Relaxed structures from a DFT study of Tc on Zr's site in ZrO2 (P21/c)

They can include metastable forms and reference structures, such as a clean host or a free molecule. Learned potentials proposed many of the starting structures, and made any amorphous part.

A periodic cell (O96TcZr47, charge +1, net moment 2 μB), relaxed in r2SCAN:
144
Lattice="-4.2817 -10.4501 -5.2588 4.2817 -10.4501 5.2588 -11.1779 5.2251 5.2588" pbc="T T T"
Zr -3.391 -10.224 -3.736
O -4.957 -9.098 -2.755
O -4.465 -11.793 -2.549
O -4.477 -6.56 -2.506
O -2.631 -14.806 -1.812
O -7.778 -9.57 -1.815
O -2.635 -9.569 -1.82
O -2.618 -4.327 -1.822
Zr -6.056 -10.668 -1.531
Zr -6.055 -5.442 -1.519
Zr -3.816 -13.283 -1.109
Zr -8.972 -8.057 -1.101
Zr -3.815 -8.051 -1.099
O -2.091 -17.415 -0.818
O -7.242 -12.182 -0.811
O -2.08 -12.192 -0.82
O -12.402 -6.96 -0.813
O -7.247 -6.952 -0.805
O -2.086 -6.954 -0.806
O -0.297 -19.699 -0.157
O -5.39 -14.413 -0.117
O -0.233 -14.412 -0.116
O -10.553 -9.18 -0.114
O -5.386 -9.179 -0.118
O -0.243 -9.182 -0.11
O -10.556 -3.955 -0.117
O -5.378 -3.949 -0.122
O -0.242 -3.942 -0.122
O -4.907 -11.719 0.104
O -10.073 -6.493 0.118
O -4.916 -6.489 0.126
O -3.064 -13.937 0.81
O -8.218 -8.721 0.81
O -3.051 -8.714 0.818
O -13.417 -3.472 0.813
O -8.213 -3.504 0.804
O -3.049 -3.464 0.789
Zr -1.351 -18.066 1.108
Zr -6.488 -12.841 1.101
Zr -1.343 -12.843 1.103
Zr -11.646 -7.615 1.106
Zr -6.492 -7.616 1.109
Zr -1.329 -7.616 1.106
Zr -11.655 -2.391 1.097
Zr -6.491 -2.397 1.104
Zr -1.34 -2.377 1.093
Zr -4.253 -15.454 1.525
Zr 0.895 -15.46 1.528
Zr -9.406 -10.23 1.523
Zr -4.251 -10.227 1.524
Zr 0.899 -10.246 1.532
Zr -9.409 -5.004 1.528
Zr -4.246 -4.996 1.525
Zr 0.893 -5.001 1.53
Zr -4.258 0.215 1.531
O -2.522 -16.553 1.817
O -7.681 -11.33 1.819
O -2.512 -11.318 1.816
O -12.843 -6.091 1.803
O -7.693 -6.12 1.841
O -2.52 -6.094 1.81
O -7.683 -0.89 1.826
O -2.53 -0.878 1.821
O -5.831 -14.334 2.511
O -0.671 -14.322 2.516
O -10.986 -9.116 2.512
O -5.824 -9.106 2.515
O -0.587 -9.113 2.535
O -10.991 -3.881 2.51
O -5.83 -3.882 2.515
O -0.677 -3.872 2.509
O -5.831 1.34 2.517
O -5.356 -17.018 2.741
O -10.512 -11.829 2.738
O -5.347 -11.794 2.742
O -10.517 -6.573 2.75
O -10.51 -1.346 2.746
O -5.35 -1.345 2.748
O -0.186 -11.787 2.751
O -5.352 -6.561 2.756
O -0.199 -6.571 2.75
O -8.657 -14.791 3.434
O -3.498 -14.793 3.434
O -8.653 -9.561 3.445
O -3.487 -9.561 3.437
O -8.655 -4.338 3.44
O -3.495 -4.337 3.432
O 1.782 -9.623 3.499
O -8.655 0.869 3.45
Zr -6.928 -15.897 3.732
Zr -12.078 -10.672 3.727
Zr -6.933 -10.678 3.731
Zr -1.778 -10.675 3.742
Zr -12.088 -5.439 3.73
Zr -6.93 -5.442 3.74
Zr -1.773 -5.444 3.73
Zr -12.081 -0.219 3.735
Zr -6.925 -0.226 3.74
Zr 0.468 -13.27 4.141
Zr -9.862 -13.304 4.153
Zr -4.693 -13.287 4.153
Zr -9.846 -8.057 4.159
Zr -4.686 -8.058 4.157
Zr 0.478 -8.049 4.178
Zr -9.849 -2.834 4.156
Zr -4.688 -2.83 4.159
Zr -9.835 2.384 4.154
O -8.13 -12.19 4.443
O -2.966 -12.181 4.449
O 2.225 -12.109 4.423
O -2.963 -6.953 4.452
O -8.144 -6.918 4.502
O -8.122 -1.742 4.462
O -6.273 -9.179 5.144
O -1.111 -9.184 5.141
O -6.267 -3.957 5.158
O -10.989 4.019 5.271
O -10.951 -11.738 5.376
O -5.796 -11.721 5.375
O -0.632 -11.721 5.376
O -10.93 -6.486 5.391
O -5.789 -6.504 5.4
O -0.617 -6.51 5.368
O -10.939 -1.264 5.38
O -5.791 -1.27 5.377
O -9.093 -8.703 6.083
O -3.934 -8.726 6.07
O 1.206 -8.707 6.076
O -9.091 -3.515 6.09
O -3.937 -3.492 6.074
O -9.117 1.766 6.08
Zr -7.356 -7.642 6.365
Zr -2.209 -7.624 6.363
Zr -7.376 -2.4 6.365
Zr -5.119 -10.241 6.784
Zr -5.123 -5.002 6.79
O -8.552 -11.32 7.076
O -3.418 -6.12 7.083
O -8.553 -0.872 7.07
O -8.522 -6.105 7.201
O -6.683 -9.095 7.771
O -6.76 -3.944 7.812
O -6.274 -6.531 8.045
Tc -7.791 -5.458 8.959

A periodic cell (O96TcZr47, net moment 3 μB), relaxed in r2SCAN:
144
Lattice="-4.2817 -10.4501 -5.2588 4.2817 -10.4501 5.2588 -11.1779 5.2251 5.2588" pbc="T T T"
Zr -3.391 -10.273 -3.745
O -4.958 -9.106 -2.753
O -4.493 -11.779 -2.468
O -4.473 -6.566 -2.511
O -2.628 -14.809 -1.808
O -7.785 -9.567 -1.816
O -2.632 -9.585 -1.81
O -2.612 -4.33 -1.829
Zr -6.063 -10.67 -1.511
Zr -6.04 -5.438 -1.523
Zr -3.82 -13.287 -1.098
Zr -8.965 -8.054 -1.1
Zr -3.815 -8.066 -1.113
O -2.09 -17.428 -0.817
O -7.254 -12.179 -0.797
O -2.085 -12.201 -0.815
O -12.387 -6.968 -0.814
O -7.237 -6.953 -0.809
O -2.092 -6.957 -0.818
O -0.259 -19.752 -0.154
O -5.395 -14.41 -0.112
O -0.233 -14.422 -0.116
O -10.533 -9.183 -0.118
O -5.391 -9.178 -0.115
O -0.258 -9.181 -0.12
O -10.553 -3.962 -0.116
O -0.24 -3.978 -0.115
O -5.369 -3.935 -0.129
O -4.921 -11.723 0.137
O -10.061 -6.495 0.117
O -4.911 -6.48 0.119
O -3.065 -13.942 0.821
O -8.211 -8.719 0.818
O -3.071 -8.707 0.817
O -13.399 -3.497 0.815
O -8.214 -3.496 0.81
O -3.035 -3.462 0.771
Zr -1.344 -18.091 1.102
Zr -6.495 -12.848 1.112
Zr -1.341 -12.849 1.105
Zr -11.638 -7.63 1.101
Zr -6.484 -7.612 1.106
Zr -1.351 -7.602 1.1
Zr -11.662 -2.399 1.097
Zr -6.485 -2.392 1.097
Zr -1.299 -2.35 1.098
Zr -4.248 -15.461 1.533
Zr 0.896 -15.463 1.525
Zr -9.403 -10.236 1.526
Zr -4.256 -10.229 1.53
Zr 0.841 -10.213 1.499
Zr -9.408 -5.008 1.527
Zr -4.242 -4.974 1.506
Zr 0.899 -5.001 1.524
Zr -4.25 0.218 1.528
O -2.516 -16.56 1.815
O -7.681 -11.334 1.826
O -2.52 -11.323 1.813
O -12.806 -6.103 1.819
O -7.681 -6.107 1.824
O -2.524 -6.079 1.804
O -7.679 -0.878 1.811
O -2.528 -0.874 1.83
O -5.828 -14.337 2.516
O -0.661 -14.32 2.514
O -10.978 -9.123 2.514
O -5.83 -9.106 2.518
O -0.677 -9.095 2.512
O -10.984 -3.884 2.512
O -5.828 -3.879 2.506
O -0.663 -3.864 2.513
O -5.831 1.345 2.511
O -5.355 -17.018 2.745
O -10.507 -11.827 2.741
O -0.191 -11.776 2.741
O -10.491 -6.581 2.75
O -5.346 -6.561 2.75
O -0.21 -6.561 2.749
O -10.51 -1.345 2.745
O -5.353 -1.343 2.744
O -5.353 -11.797 2.756
O -8.664 -14.798 3.428
O -3.494 -14.799 3.443
O -8.654 -9.578 3.45
O -3.501 -9.572 3.444
O 1.636 -9.565 3.436
O -8.653 -4.347 3.44
O -3.493 -4.323 3.423
O -8.657 0.88 3.44
Zr -6.931 -15.902 3.735
Zr -12.078 -10.685 3.73
Zr -6.935 -10.686 3.744
Zr -1.777 -10.671 3.738
Zr -12.087 -5.454 3.722
Zr -6.928 -5.448 3.734
Zr -1.779 -5.432 3.728
Zr -12.074 -0.221 3.734
Zr -6.936 -0.208 3.729
Zr 0.519 -13.245 4.144
Zr -9.849 -2.834 4.149
Zr -9.873 -13.327 4.168
Zr -4.691 -13.288 4.159
Zr -9.839 -8.064 4.157
Zr -4.691 -8.058 4.154
Zr 0.447 -8.035 4.167
Zr -4.695 -2.828 4.158
Zr -9.868 2.419 4.18
O -8.132 -12.202 4.446
O -2.964 -12.184 4.444
O 2.271 -12.086 4.413
O -2.963 -6.951 4.44
O -8.123 -1.735 4.443
O -8.117 -6.954 4.466
O -1.123 -9.178 5.14
O -6.266 -3.963 5.144
O -6.273 -9.182 5.151
O -10.949 -11.751 5.376
O -5.796 -11.725 5.38
O -0.627 -11.711 5.37
O -10.942 -6.494 5.375
O -5.787 -6.506 5.394
O -0.631 -6.496 5.376
O -10.939 -1.279 5.378
O -5.795 -1.269 5.374
O -10.808 3.818 5.521
O -9.092 -8.707 6.081
O -3.937 -8.716 6.066
O 1.2 -8.707 6.072
O -9.102 -3.504 6.064
O -3.944 -3.499 6.073
O -9.05 1.689 6.066
Zr -7.379 -2.387 6.349
Zr -7.354 -7.637 6.374
Zr -2.213 -7.622 6.362
Zr -5.122 -10.231 6.793
Zr -5.13 -5.016 6.791
O -8.552 -11.325 7.069
O -8.575 -6.094 7.081
O -3.41 -6.111 7.076
O -8.561 -0.895 7.083
O -6.696 -9.096 7.776
O -6.773 -3.906 7.771
O -6.265 -6.529 8.046
Tc -7.89 -5.356 8.788

A periodic cell (O96TcZr47, charge -1, net moment 2 μB), relaxed in r2SCAN:
144
Lattice="-4.2817 -10.4501 -5.2588 4.2817 -10.4501 5.2588 -11.1779 5.2251 5.2588" pbc="T T T"
Zr -3.395 -10.266 -3.748
O -4.961 -9.109 -2.737
O -4.493 -11.778 -2.474
O -4.471 -6.573 -2.514
O -2.628 -14.799 -1.812
O -7.789 -9.569 -1.808
O -2.63 -9.583 -1.81
O -2.623 -4.353 -1.818
Zr -6.062 -10.67 -1.511
Zr -6.036 -5.436 -1.528
Zr -3.821 -13.284 -1.103
Zr -8.966 -8.053 -1.099
Zr -3.815 -8.068 -1.11
O -2.088 -17.413 -0.809
O -7.252 -12.183 -0.8
O -2.086 -12.194 -0.813
O -12.379 -6.972 -0.82
O -7.235 -6.956 -0.812
O -2.088 -6.968 -0.821
O -0.254 -19.701 -0.111
O -5.395 -14.403 -0.117
O -0.236 -14.416 -0.116
O -10.534 -9.184 -0.117
O -5.396 -9.179 -0.11
O -0.248 -9.182 -0.116
O -10.547 -3.963 -0.118
O -0.242 -3.976 -0.118
O -5.38 -3.942 -0.12
O -4.921 -11.72 0.135
O -10.059 -6.495 0.119
O -4.908 -6.485 0.113
O -3.065 -13.94 0.818
O -8.215 -8.712 0.823
O -3.075 -8.709 0.82
O -13.377 -3.508 0.812
O -8.218 -3.49 0.816
O -3.047 -3.473 0.798
Zr -1.332 -18.096 1.096
Zr -6.499 -12.851 1.11
Zr -1.335 -12.846 1.108
Zr -11.643 -7.627 1.1
Zr -6.484 -7.613 1.103
Zr -1.346 -7.608 1.101
Zr -11.66 -2.399 1.095
Zr -6.484 -2.394 1.098
Zr -1.314 -2.344 1.082
Zr -4.243 -15.462 1.529
Zr 0.898 -15.459 1.526
Zr -9.407 -10.233 1.531
Zr -4.258 -10.231 1.534
Zr 0.869 -10.209 1.527
Zr -9.408 -5.008 1.527
Zr -4.247 -4.983 1.51
Zr 0.898 -4.996 1.522
Zr -4.252 0.222 1.527
O -2.515 -16.554 1.816
O -7.678 -11.325 1.822
O -2.529 -11.33 1.815
O -12.806 -6.103 1.82
O -7.677 -6.102 1.817
O -2.523 -6.084 1.802
O -7.677 -0.872 1.806
O -2.533 -0.87 1.839
O -5.821 -14.334 2.515
O -0.666 -14.326 2.509
O -10.977 -9.111 2.515
O -5.833 -9.105 2.519
O -0.71 -9.101 2.502
O -10.982 -3.883 2.513
O -5.829 -3.88 2.509
O -0.666 -3.867 2.511
O -5.831 1.348 2.512
O -5.345 -17.02 2.748
O -10.505 -11.804 2.749
O -0.198 -11.783 2.74
O -5.345 -6.566 2.739
O -0.206 -6.566 2.743
O -10.505 -1.347 2.744
O -5.356 -1.344 2.748
O -5.356 -11.797 2.756
O -10.489 -6.574 2.753
O -8.654 -14.802 3.435
O -3.494 -14.8 3.448
O -3.508 -9.582 3.45
O 1.602 -9.546 3.428
O -8.652 -4.35 3.441
O -3.498 -4.338 3.434
O -8.66 0.881 3.439
O -8.656 -9.578 3.454
Zr -6.93 -15.902 3.729
Zr -12.079 -10.683 3.735
Zr -6.938 -10.687 3.746
Zr -1.772 -10.671 3.737
Zr -12.082 -5.451 3.729
Zr -6.924 -5.45 3.732
Zr -1.772 -5.437 3.727
Zr -12.074 -0.222 3.734
Zr -6.938 -0.208 3.729
Zr -9.882 -13.337 4.164
Zr -4.689 -13.287 4.158
Zr 0.534 -13.239 4.159
Zr -9.837 -8.058 4.163
Zr -4.692 -8.058 4.154
Zr 0.46 -8.061 4.155
Zr -9.844 -2.835 4.152
Zr -4.693 -2.833 4.161
Zr -9.876 2.43 4.164
O -8.13 -12.203 4.443
O -2.963 -12.188 4.443
O 2.224 -12.122 4.447
O -2.958 -6.962 4.43
O -8.119 -1.733 4.436
O -8.11 -6.962 4.454
O -1.129 -9.179 5.143
O -6.266 -3.962 5.137
O -6.269 -9.186 5.15
O -10.94 -11.739 5.378
O -5.793 -11.725 5.379
O -0.638 -11.711 5.377
O -10.939 -6.494 5.379
O -5.78 -6.5 5.363
O -0.639 -6.483 5.379
O -10.937 -1.276 5.375
O -5.792 -1.267 5.377
O -10.812 3.833 5.504
O -9.092 -8.705 6.087
O -3.942 -8.706 6.071
O 1.199 -8.703 6.082
O -9.092 -3.496 6.058
O -3.943 -3.489 6.075
O -9.052 1.694 6.065
Zr -7.345 -7.624 6.38
Zr -2.209 -7.614 6.359
Zr -7.37 -2.384 6.359
Zr -5.123 -10.228 6.794
Zr -5.146 -5.02 6.798
O -8.55 -11.329 7.068
O -8.544 -6.088 7.055
O -3.384 -6.09 7.062
O -8.559 -0.888 7.083
O -6.709 -9.11 7.778
O -6.733 -3.864 7.752
O -6.166 -6.569 7.978
Tc -7.856 -5.37 8.791
